Relaxed structures from a DFT study of these cases:
- an O vacancy near the interface of amorphous HfO2 on amorphous In3GaZn2O8
- an O vacancy with added N near the interface of amorphous HfO2 on amorphous In3GaZn2O8

They can include metastable forms and reference structures, such as a clean host or a free molecule. Learned potentials proposed many of the starting structures, and made any amorphous part.

A periodic cell (Ga10Hf40In30NO159Zn20, net moment 1 μB), relaxed in HSE06:
260
Lattice="11 0 0 0 11 0 0 0 26.6804" pbc="T T T"
O 4.341 5.784 0.327
In 1.717 9.245 0.267
O 5.045 0.032 0.53
O 3.477 8.291 0.718
Ga 0.831 4.08 0.754
O 10.507 5.398 0.92
In 9.639 1.828 0.957
Zn 5.067 1.89 1.109
O 0.407 7.788 1.118
O 7.031 5.313 1.43
Zn 6.902 7.4 1.423
O 7.427 9.676 1.471
O 8.855 7.361 1.568
In 9.607 9.403 1.794
In 1.901 0.946 1.93
O 0.601 2.592 1.913
O 0.694 10.219 1.896
O 1.939 5.07 1.966
In 4.849 9.524 1.959
In 3.658 6.532 2.106
Zn 7.213 0.419 2.303
O 3.559 2.157 2.433
Zn 5.938 4.138 2.445
In 8.896 5.277 2.355
Ga 0.731 6.464 2.402
O 9.232 0.417 2.484
O 6.445 2.292 2.515
O 9.172 3.215 2.773
O 5.376 7.633 2.757
O 3.106 10.413 2.921
Zn 3.022 3.824 3.27
O 2.115 7.367 3.263
O 4.603 5.043 3.442
O 5.76 10.712 3.548
O 10.489 5.984 3.657
In 1.519 9.258 3.692
Zn 4.201 0.849 3.847
O 10.244 9.105 3.884
Zn 7.766 2.446 3.975
In -0.001 3.353 4.005
O 7.891 5.632 4.242
O 0.645 1.284 4.314
In 9.925 0.122 4.526
In 5.754 6.586 4.662
In 9.219 7.395 4.67
O 1.845 3.995 4.755
O 7.992 0.682 4.945
O 7.262 8.104 4.865
In 6.611 9.941 5.322
O 3.448 1.316 5.504
O 9.796 3.68 5.641
O 7.06 3.099 5.686
O 3.813 6.907 5.67
O 1.823 9.296 5.741
Ga 8.084 4.659 5.855
In 2.591 5.259 6.219
In 1.507 1.108 6.257
O 6.31 5.52 6.35
O 4.716 9.708 6.314
O 10.627 0.016 6.532
Ga 3.329 8.468 6.51
O 9.884 7.91 6.552
Ga 4.235 0.403 6.909
Zn 5.499 3.596 6.871
In 7.605 1.423 6.957
Zn 0.297 9.158 6.978
O 7.415 10.358 7.203
O 5.546 1.569 7.395
O 3.826 4.258 7.491
O 8.805 5.3 7.456
O 1.008 5.498 7.48
In 10.563 3.959 7.666
O 2.716 0.274 7.909
O 0.833 2.235 7.919
Ga 9.141 7.032 7.945
O 9.064 2.301 8.069
Zn 6.361 6.051 8.169
O 2.807 8.101 8.242
In 10.286 0.565 8.57
O 7.531 7.548 8.739
O 6.326 4.075 8.802
O 0.466 9.752 8.864
Zn 1.464 6.71 8.971
In 7.021 9.654 9.089
O 10.405 7.009 9.289
Zn 5.408 1.306 9.41
Zn 2.116 1.92 9.36
In 4.303 4.455 9.537
In 2.605 9.774 9.524
O 4.997 10.374 9.578
O 7.277 1.226 9.71
In 8.009 3.347 9.742
O 9.028 10.028 9.734
O 10.024 4.223 9.789
O 5.263 6.412 9.823
O 3.976 2.445 9.882
O 2.658 5.644 10.233
Ga 10.496 8.788 10.257
O 10.408 1.189 10.519
O 2.309 0.431 10.739
O 1.334 8.024 10.704
Ga 9.791 5.89 10.779
In 6.995 7.041 10.987
In 3.765 7.176 11.112
In 8.506 0.568 11.246
O 1.632 2.941 11.178
O 7.995 5.255 11.152
O 6.634 9.059 11.158
O 9.155 7.647 11.323
Ga 5.153 10.116 11.542
In 10.59 3.022 11.581
O 3.563 9.132 11.559
O 8.488 2.69 11.75
Zn 0.744 0.377 11.836
In 3.556 1.906 11.917
O 4.032 4.056 12.095
In 2.027 4.766 12.08
O 10.898 5.231 12.147
O 10.799 9.674 12.072
O 5.42 0.87 12.219
O 5.38 6.741 12.541
In 1.326 8.319 12.779
Zn 8.03 4.205 12.903
O 8.066 10.687 13.029
In 9.121 8.782 13.079
O 10.826 1.512 13.154
O 2.56 6.568 13.191
Ga 4.947 5.088 13.271
O 2.626 0.997 13.562
O 5.212 9.851 13.679
O 6.355 4.074 13.786
O 1.256 3.917 13.944
O 10.7 7.497 13.856
Zn 5.865 8.037 13.977
O 7.725 7.722 14.088
Hf 6.364 0.415 14.212
Zn 3.381 10.36 14.333
N 9.235 4.468 14.391
Hf 0.033 5.587 14.358
Zn 9.793 0.722 14.692
Hf 1.204 2.022 14.675
O 2.24 8.763 14.652
O 4.315 5.305 15.012
O 5.213 1.921 15.099
O 8.077 0.467 15.389
Hf 3.136 6.995 15.35
O 0.497 10.939 15.384
Zn 8.285 6.748 15.59
O 10.457 2.419 15.666
O 4.894 7.979 15.677
Hf 5.833 3.898 15.769
O 1.499 5.901 15.85
O 2.462 2.373 16.234
O 9.985 5.939 16.195
O 5.875 10.771 16.194
O 3.126 10.719 16.29
O 7.473 2.808 16.425
O 6.949 5.462 16.382
Hf 9.276 3.835 16.462
Hf 1.379 9.741 16.676
Hf 4.346 1.217 16.849
O 7.643 7.951 17.069
Hf 5.808 8.941 17.206
Hf 7.78 0.922 17.32
O 4.66 3.397 17.337
O 2.481 7.835 17.269
O 10.79 8.287 17.384
O 0.15 4.136 17.603
Hf 0.655 6.426 17.657
O 9.469 10.698 17.675
Hf 2.03 3.329 17.908
O 9.257 2.096 18.243
O 8.648 4.687 18.227
O 5.941 1.274 18.333
Hf 7.088 6.027 18.35
O 5.309 7.401 18.438
Hf 9.043 8.823 18.354
O 4.495 9.905 18.532
O 7.22 10.029 18.531
O 1.291 10.686 18.472
O 3.368 1.901 18.684
O 2.189 5.198 18.719
O 0.905 2.153 19.123
Hf 10.493 0.585 19.226
O 5.982 4.817 19.325
Hf 5.245 3.004 19.447
Hf 10.061 3.697 19.443
Hf 3.627 8.158 19.403
O 10.694 5.894 19.514
O 8.35 7.204 19.505
O 1.513 7.736 19.756
O 10.024 9.505 20.002
Hf 5.896 10.706 20.036
Hf 2.502 0.691 20.092
O 6.829 2.453 20.516
Hf 1.537 5.797 20.644
O 4.517 1.046 20.731
O 9.84 1.959 20.704
O 8.724 4.513 20.742
O 3.631 6.573 20.668
O 2.719 9.73 20.748
O 5.07 9.038 20.913
O 0.643 0.204 21.002
O 0.495 4.008 21.038
Hf 9.306 6.357 21.144
O 4.307 3.699 21.155
Hf 0.712 9.092 21.196
O 7.32 10.647 21.392
O 2.305 1.939 21.72
O 0.113 6.996 21.887
Hf 7.488 3.5 22.002
Hf 0.324 2.16 22.081
O 8.05 7.621 22.106
Hf 4.397 5.501 22.237
O 6.415 5.222 22.393
O 2.262 5.647 22.543
Hf 3.906 9.151 22.604
Hf 4.157 2.158 22.657
Hf 8.216 9.534 22.67
O 1.968 8.574 22.827
O 10.232 9.415 22.8
O 4.21 0.047 23.125
O 8.862 5.373 23.083
O 6.196 2.37 23.263
O 8.896 2.627 23.28
O 4.8 7.383 23.278
O 4.04 4.058 23.641
O 0.602 0.69 23.722
O 0.426 3.26 23.819
Hf 7.271 6.596 23.805
Hf 1.353 6.878 23.827
O 7.289 8.656 24.269
O 8.623 10.922 24.251
O 3.212 1.836 24.565
Hf 9.72 4.224 24.554
Hf 7.541 1.711 24.676
Hf 10.519 10.261 24.691
O 6.142 0.204 24.944
O 10.939 5.922 24.912
O 3.754 9.215 24.851
O 5.763 5.814 25.004
O 2.814 6.32 25.049
O 0.595 8.519 25.243
Hf 4.133 0.13 25.269
Hf 1.173 1.914 25.26
O 8.039 3.517 25.485
O 8.421 6.256 25.486
Hf 3.852 4.348 25.608
Hf 4.496 7.404 25.592
Hf 7.303 9.905 26.078
O 10.853 0.585 26.193
O 10.595 3.132 26.21
O 9.305 9.162 26.219
O 2.163 3.523 26.28
Zn 6.762 4.696 26.308
O 5.268 3.199 26.408
Hf 10.03 7.12 26.366
O 2.381 0.301 26.507
O 7.958 0.973 26.629
O 6.049 8.315 26.557

A periodic cell (Ga10Hf40In30NO159Zn20, charge -1), relaxed in HSE06:
260
Lattice="11 0 0 0 11 0 0 0 26.6804" pbc="T T T"
O 4.344 5.775 0.322
In 1.721 9.235 0.257
O 5.037 0.032 0.534
O 3.479 8.283 0.718
Ga 0.84 4.069 0.753
O 10.515 5.389 0.922
In 9.646 1.818 0.954
Zn 5.063 1.888 1.108
O 0.41 7.781 1.116
O 7.037 5.308 1.429
Zn 6.906 7.394 1.418
O 7.43 9.664 1.465
O 8.86 7.351 1.567
In 9.61 9.395 1.789
In 1.909 0.937 1.923
O 0.608 2.583 1.916
O 0.699 10.211 1.892
O 1.944 5.062 1.966
In 4.853 9.518 1.954
In 3.662 6.526 2.099
Zn 7.214 0.417 2.278
O 3.561 2.152 2.44
Zn 5.939 4.135 2.441
In 8.901 5.271 2.356
Ga 0.733 6.455 2.399
O 9.233 0.409 2.483
O 6.449 2.29 2.512
O 9.176 3.209 2.775
O 5.379 7.627 2.755
O 3.109 10.406 2.921
Zn 3.025 3.82 3.276
O 2.117 7.361 3.259
O 4.606 5.04 3.44
O 5.767 10.711 3.541
O 10.492 5.984 3.657
In 1.518 9.252 3.686
Zn 4.202 0.838 3.854
O 10.243 9.101 3.881
Zn 7.764 2.44 3.978
In 0.003 3.345 4.01
O 7.893 5.633 4.243
O 0.646 1.28 4.318
In 9.924 0.118 4.529
In 5.753 6.588 4.664
In 9.219 7.393 4.672
O 1.847 4 4.758
O 7.262 8.109 4.862
O 7.995 0.686 4.952
In 6.614 9.948 5.322
O 3.451 1.308 5.51
O 9.799 3.685 5.641
O 7.06 3.102 5.689
O 3.81 6.911 5.666
O 1.816 9.298 5.733
Ga 8.085 4.659 5.857
In 2.587 5.265 6.229
In 1.51 1.093 6.262
O 4.716 9.708 6.31
O 6.31 5.526 6.351
O 10.623 0.013 6.534
Ga 3.324 8.473 6.507
O 9.885 7.908 6.552
Ga 4.239 0.399 6.925
Zn 5.499 3.6 6.888
In 7.605 1.429 6.972
Zn 0.298 9.156 6.987
O 7.412 10.363 7.204
O 5.545 1.575 7.397
O 3.828 4.275 7.5
O 8.805 5.301 7.455
O 1.003 5.506 7.486
In 10.564 3.96 7.674
O 2.711 0.257 7.907
O 0.84 2.237 7.915
Ga 9.139 7.032 7.947
O 9.071 2.31 8.068
Zn 6.351 6.051 8.178
O 2.785 8.106 8.23
In 10.285 0.572 8.576
O 7.526 7.551 8.73
O 6.321 4.08 8.805
O 0.454 9.758 8.866
Zn 1.458 6.714 8.991
In 7.017 9.653 9.09
O 10.392 7.017 9.297
Zn 5.416 1.322 9.424
Zn 2.105 1.926 9.371
In 2.592 9.764 9.535
In 4.291 4.463 9.558
O 5.006 10.391 9.559
O 7.286 1.262 9.707
O 9.019 10.041 9.736
In 8.011 3.376 9.764
O 10.035 4.228 9.79
O 5.26 6.413 9.834
O 3.967 2.448 9.872
O 2.649 5.66 10.246
Ga 10.483 8.799 10.274
O 10.417 1.203 10.52
O 2.303 0.437 10.736
O 1.307 8.042 10.708
Ga 9.789 5.897 10.791
In 7.005 7.04 10.988
O 8.003 5.253 11.146
O 6.617 9.053 11.143
In 8.51 0.593 11.247
O 1.639 2.957 11.187
In 3.783 7.16 11.165
O 9.148 7.659 11.344
O 3.563 9.134 11.52
Ga 5.148 10.123 11.533
In 10.597 3.036 11.6
O 8.5 2.706 11.763
Zn 0.748 0.386 11.851
In 3.555 1.916 11.916
O 4.037 4.074 12.069
In 2.022 4.783 12.112
O 10.79 9.69 12.083
O 5.412 0.877 12.198
O 10.897 5.248 12.152
O 5.436 6.729 12.555
In 1.319 8.322 12.787
Zn 8.097 4.188 12.984
O 8.039 10.699 13.005
O 2.631 6.607 13.141
In 9.121 8.8 13.11
O 10.825 1.518 13.159
Ga 4.985 5.066 13.258
O 2.613 1.009 13.553
O 5.186 9.858 13.658
O 6.351 4.002 13.767
O 10.707 7.524 13.87
O 1.231 3.938 13.953
Zn 5.867 8.056 13.98
Hf 6.368 0.399 14.211
O 7.719 7.862 14.195
Zn 3.368 10.376 14.335
Hf 10.96 5.605 14.393
N 9.112 4.762 14.49
Zn 9.809 0.726 14.711
Hf 1.2 2.046 14.685
O 2.246 8.758 14.655
O 4.318 5.285 14.982
O 5.205 1.884 15.098
Hf 3.158 6.987 15.34
O 8.089 0.449 15.377
Zn 8.264 6.46 15.357
O 0.515 10.944 15.381
O 10.456 2.419 15.67
O 4.906 7.969 15.675
Hf 5.833 3.868 15.76
O 1.541 5.905 15.847
O 2.468 2.362 16.237
O 5.893 10.744 16.19
O 3.137 10.71 16.289
O 7.496 2.803 16.4
Hf 9.287 3.876 16.409
O 6.85 5.466 16.405
O 10.095 5.979 16.36
Hf 1.383 9.732 16.673
Hf 4.365 1.184 16.859
O 7.657 7.892 17.077
Hf 5.861 8.902 17.195
Hf 7.805 0.909 17.312
O 4.682 3.361 17.336
O 2.541 7.842 17.291
O 10.856 8.312 17.389
O 0.158 4.067 17.625
Hf 0.669 6.415 17.646
O 9.496 10.668 17.648
Hf 2.026 3.294 17.923
O 8.63 4.635 18.214
O 5.969 1.261 18.335
O 9.246 2.035 18.29
Hf 7.102 6.017 18.335
Hf 9.062 8.782 18.299
O 5.322 7.391 18.442
O 4.523 9.894 18.527
O 7.252 10.018 18.522
O 1.309 10.665 18.479
O 3.382 1.873 18.686
O 2.209 5.153 18.735
Hf 10.491 0.539 19.236
O 0.918 2.107 19.154
O 5.982 4.814 19.334
Hf 5.26 2.999 19.437
Hf 10.051 3.658 19.427
Hf 3.623 8.145 19.353
O 10.704 5.862 19.514
O 8.379 7.187 19.5
O 1.509 7.709 19.754
O 10.031 9.479 19.986
Hf 5.916 10.691 20.022
Hf 2.511 0.665 20.086
O 6.832 2.447 20.528
Hf 1.543 5.77 20.629
O 4.532 1.024 20.734
O 9.844 1.927 20.723
O 8.729 4.494 20.739
O 3.636 6.577 20.66
O 2.732 9.699 20.736
O 5.098 9.036 20.918
O 0.655 0.172 21.012
O 0.495 3.983 21.04
O 4.305 3.682 21.148
Hf 9.318 6.337 21.122
Hf 0.717 9.065 21.179
O 7.342 10.641 21.386
O 2.32 1.914 21.721
O 0.115 6.976 21.891
Hf 7.498 3.49 22.004
Hf 0.339 2.144 22.066
O 8.061 7.6 22.105
Hf 4.401 5.487 22.209
O 6.417 5.208 22.392
O 2.271 5.627 22.534
Hf 4.168 2.14 22.644
Hf 3.917 9.134 22.578
Hf 8.222 9.516 22.658
O 1.974 8.556 22.82
O 10.235 9.4 22.799
O 4.215 0.028 23.125
O 8.859 5.347 23.086
O 6.203 2.357 23.273
O 8.896 2.61 23.294
O 4.803 7.367 23.277
O 4.05 4.047 23.632
O 0.615 0.67 23.725
O 0.428 3.24 23.818
Hf 7.277 6.579 23.796
Hf 1.358 6.862 23.808
O 7.292 8.64 24.265
O 8.623 10.904 24.255
O 3.22 1.824 24.563
Hf 9.726 4.207 24.55
Hf 7.545 1.7 24.678
Hf 10.524 10.247 24.681
O 6.146 0.188 24.949
O 10.945 5.908 24.907
O 3.752 9.201 24.852
O 5.771 5.802 25.005
O 2.818 6.305 25.043
O 0.597 8.505 25.239
Hf 4.136 0.115 25.261
Hf 1.179 1.901 25.256
O 8.051 3.501 25.5
O 8.426 6.249 25.485
Hf 3.858 4.339 25.594
Hf 4.499 7.392 25.579
Hf 7.312 9.886 26.067
O 10.852 0.575 26.19
O 10.606 3.123 26.213
O 9.312 9.147 26.218
O 2.173 3.512 26.279
Zn 6.77 4.687 26.306
O 5.273 3.194 26.409
Hf 10.039 7.107 26.358
O 2.381 0.29 26.504
O 7.959 0.958 26.637
O 6.049 8.307 26.554

A periodic cell (Ga10Hf40In30O160Zn20), relaxed in r2SCAN:
260
Lattice="11 0 0 0 11 0 0 0 26.6804" pbc="T T T"
O 4.423 5.7 0.319
In 1.782 9.235 0.283
O 5.122 10.965 0.493
Ga 0.878 4.056 0.732
O 3.538 8.234 0.715
In 9.666 1.808 0.943
O 10.54 5.354 0.876
Zn 5.106 1.835 1.077
O 0.493 7.726 1.111
O 7.038 5.283 1.422
Zn 6.966 7.383 1.419
O 7.473 9.635 1.469
O 8.919 7.327 1.554
In 9.675 9.374 1.802
O 0.615 2.586 1.888
O 0.763 10.161 1.915
O 1.995 5.024 1.962
In 4.885 9.502 1.974
In 1.89 0.927 2.08
In 3.71 6.473 2.087
Zn 7.282 0.364 2.335
In 8.931 5.253 2.309
O 3.611 2.126 2.412
Ga 0.805 6.428 2.416
O 9.298 0.387 2.474
O 6.464 2.244 2.469
Zn 5.969 4.101 2.483
O 9.183 3.187 2.718
O 5.432 7.597 2.724
O 3.173 10.382 2.991
Zn 3.064 3.764 3.291
O 2.191 7.286 3.337
O 4.622 5.011 3.477
O 5.825 10.676 3.552
O 10.577 5.862 3.652
Zn 4.314 0.863 3.842
In 1.605 9.199 3.784
Zn 7.81 2.417 3.894
O 10.341 9.067 3.897
In 0 3.398 3.954
O 0.774 1.278 4.243
O 7.962 5.638 4.194
In 10.035 0.111 4.535
In 5.807 6.632 4.616
In 9.306 7.367 4.66
O 1.868 3.873 4.791
O 7.347 8.11 4.846
O 8.067 0.674 4.886
In 6.675 9.929 5.348
O 3.648 1.4 5.513
O 7.056 3.112 5.564
O 9.799 3.676 5.648
Ga 8.101 4.67 5.81
O 3.932 6.977 5.79
O 1.877 9.21 5.861
In 2.6 5.355 6.071
In 1.638 1.37 6.212
O 6.375 5.55 6.266
O 4.819 9.738 6.496
O 10.745 0.153 6.572
Zn 5.465 3.608 6.622
O 9.958 7.957 6.551
Ga 3.412 8.515 6.649
In 7.651 1.457 6.824
Ga 4.353 0.489 6.976
Zn 0.303 9.279 7.008
O 3.753 4.118 7.231
O 7.487 10.406 7.228
O 0.96 5.69 7.289
O 5.659 1.648 7.532
O 8.821 5.281 7.514
In 10.657 4.069 7.602
O 2.735 0.387 7.822
Ga 9.184 7.07 7.909
O 0.844 2.365 7.978
Zn 6.337 6.199 8.047
O 8.989 2.316 8.1
O 6.281 4.187 8.497
O 2.909 8.213 8.478
In 10.337 0.731 8.61
O 7.567 7.596 8.607
Zn 1.384 6.761 8.86
In 6.868 9.553 9.012
O 0.397 9.802 8.995
In 4.335 4.448 9.24
O 10.419 7.164 9.341
In 8.082 3.792 9.354
Zn 5.513 1.589 9.535
Zn 1.981 2.308 9.531
In 2.594 10.122 9.467
O 5.067 10.679 9.603
O 10.079 4.348 9.841
O 2.692 5.534 9.764
O 5.349 6.395 9.764
O 8.79 10.245 9.768
O 3.904 2.564 9.966
Ga 10.139 8.927 10.199
O 7.071 2.294 10.5
In 3.714 7.4 10.521
O 10.226 1.39 10.607
O 2.142 0.692 10.733
Ga 9.728 5.964 10.832
O 6.323 8.935 11.013
O 7.904 5.158 11.128
O 1.608 7.297 11.078
In 8.314 0.763 11.262
O 1.456 3.164 11.322
In 6.846 6.962 11.299
O 8.969 7.678 11.297
O 3.376 9.297 11.369
Ga 5.037 10.194 11.532
Zn 0.578 0.356 11.748
In 1.925 5.163 11.707
In 10.468 3.112 11.94
O 10.817 9.56 11.883
In 3.387 2.033 12.038
Zn 7.138 3.537 12.184
O 3.745 4.129 12.226
O 10.79 5.355 12.244
O 5.32 0.948 12.278
O 4.959 6.799 12.494
O 8.563 2.385 12.726
In 1.355 8.332 12.834
O 7.889 10.579 12.923
In 9.05 8.822 13.109
O 10.943 1.355 13.25
Ga 4.716 5.154 13.306
O 2.096 6.306 13.617
O 5.084 9.808 13.552
O 2.607 0.935 13.656
O 6.286 4.263 13.703
O 7.492 7.546 13.732
O 10.605 7.704 13.945
Zn 5.641 8.013 13.914
Hf 6.261 0.356 14.178
O 10.308 3.829 14.211
Zn 9.264 1.347 14.279
O 0.781 3.692 14.416
Hf 0.1 5.78 14.354
Zn 3.371 10.314 14.38
O 2.328 8.686 14.685
Hf 1.068 1.453 14.962
O 5.24 1.929 15.081
O 4.212 5.226 15.098
O 7.971 0.411 15.333
Zn 7.937 6.704 15.383
Hf 3.076 6.895 15.442
O 0.472 10.61 15.441
Hf 5.824 3.887 15.727
O 9.547 5.698 15.664
O 4.867 7.902 15.685
O 10.286 1.99 15.915
O 1.326 6.004 16.051
O 5.681 10.649 16.061
O 2.438 2.366 16.22
O 7.592 2.881 16.272
O 3.022 10.767 16.32
Hf 9.442 3.774 16.422
O 6.734 5.521 16.411
Hf 4.353 1.199 16.819
Hf 1.411 9.615 16.794
O 7.683 7.957 16.947
Hf 5.826 8.904 17.168
Hf 7.904 0.955 17.263
O 4.685 3.372 17.318
O 2.585 7.803 17.391
O 10.813 8.178 17.442
O 0.18 4.117 17.593
O 9.521 10.684 17.694
Hf 2.063 3.287 17.91
Hf 0.861 6.501 17.952
O 8.719 4.683 18.113
O 6.02 1.268 18.22
O 9.218 2.096 18.343
Hf 7.129 5.977 18.337
Hf 9.04 8.789 18.319
O 7.245 10.018 18.446
O 5.386 7.383 18.465
O 4.53 9.888 18.517
O 1.301 10.619 18.535
O 3.395 1.847 18.668
O 2.281 5.117 18.82
O 0.908 2.11 19.101
Hf 10.497 0.544 19.276
O 6.049 4.757 19.331
Hf 5.278 2.959 19.426
Hf 3.731 8.127 19.445
Hf 10.093 3.671 19.451
O 8.395 7.178 19.467
O 10.739 5.831 19.575
O 1.558 7.638 19.749
O 10.055 9.437 19.996
Hf 5.967 10.7 19.996
Hf 2.541 0.636 20.095
O 6.864 2.36 20.476
O 4.564 1.007 20.696
O 9.865 1.936 20.746
O 8.716 4.501 20.678
O 3.692 6.557 20.728
O 2.76 9.673 20.744
Hf 1.597 5.7 20.764
O 5.144 9.033 20.904
O 0.67 0.152 21.029
O 4.348 3.666 21.137
O 0.534 3.95 21.066
Hf 9.34 6.329 21.161
Hf 0.742 9.047 21.212
O 7.411 10.616 21.328
O 2.345 1.895 21.704
O 0.171 6.94 21.907
Hf 7.549 3.417 21.962
Hf 0.361 2.098 22.124
O 8.073 7.595 22.076
Hf 4.492 5.455 22.261
O 6.496 5.153 22.377
Hf 4.202 2.116 22.646
O 2.332 5.588 22.613
Hf 3.964 9.104 22.608
Hf 8.268 9.509 22.65
O 2.021 8.533 22.824
O 10.285 9.362 22.791
O 4.245 0.005 23.097
O 8.944 5.353 23.056
O 6.246 2.316 23.216
O 8.956 2.591 23.263
O 4.886 7.341 23.276
O 4.108 4.005 23.632
O 0.659 0.64 23.734
O 0.498 3.221 23.821
Hf 7.329 6.564 23.807
Hf 1.413 6.857 23.877
O 7.344 8.629 24.248
O 8.679 10.908 24.218
O 3.263 1.802 24.542
Hf 9.783 4.183 24.544
Hf 7.576 1.678 24.671
Hf 10.554 10.217 24.706
O 3.817 9.165 24.839
O 6.186 0.161 24.9
O 10.995 5.876 24.91
O 5.82 5.754 24.98
O 2.868 6.283 25.078
O 0.643 8.475 25.243
Hf 4.176 0.091 25.259
Hf 1.235 1.848 25.293
O 8.087 3.493 25.467
O 8.475 6.234 25.47
Hf 3.917 4.274 25.603
Hf 4.563 7.351 25.594
Hf 7.333 9.876 26.078
O 10.895 0.522 26.206
O 10.645 3.081 26.177
O 9.34 9.127 26.203
O 5.346 3.088 26.32
O 2.218 3.482 26.272
Zn 6.799 4.642 26.313
Hf 10.09 7.091 26.359
O 2.439 0.28 26.493
O 6.122 8.25 26.53
O 7.991 0.933 26.603
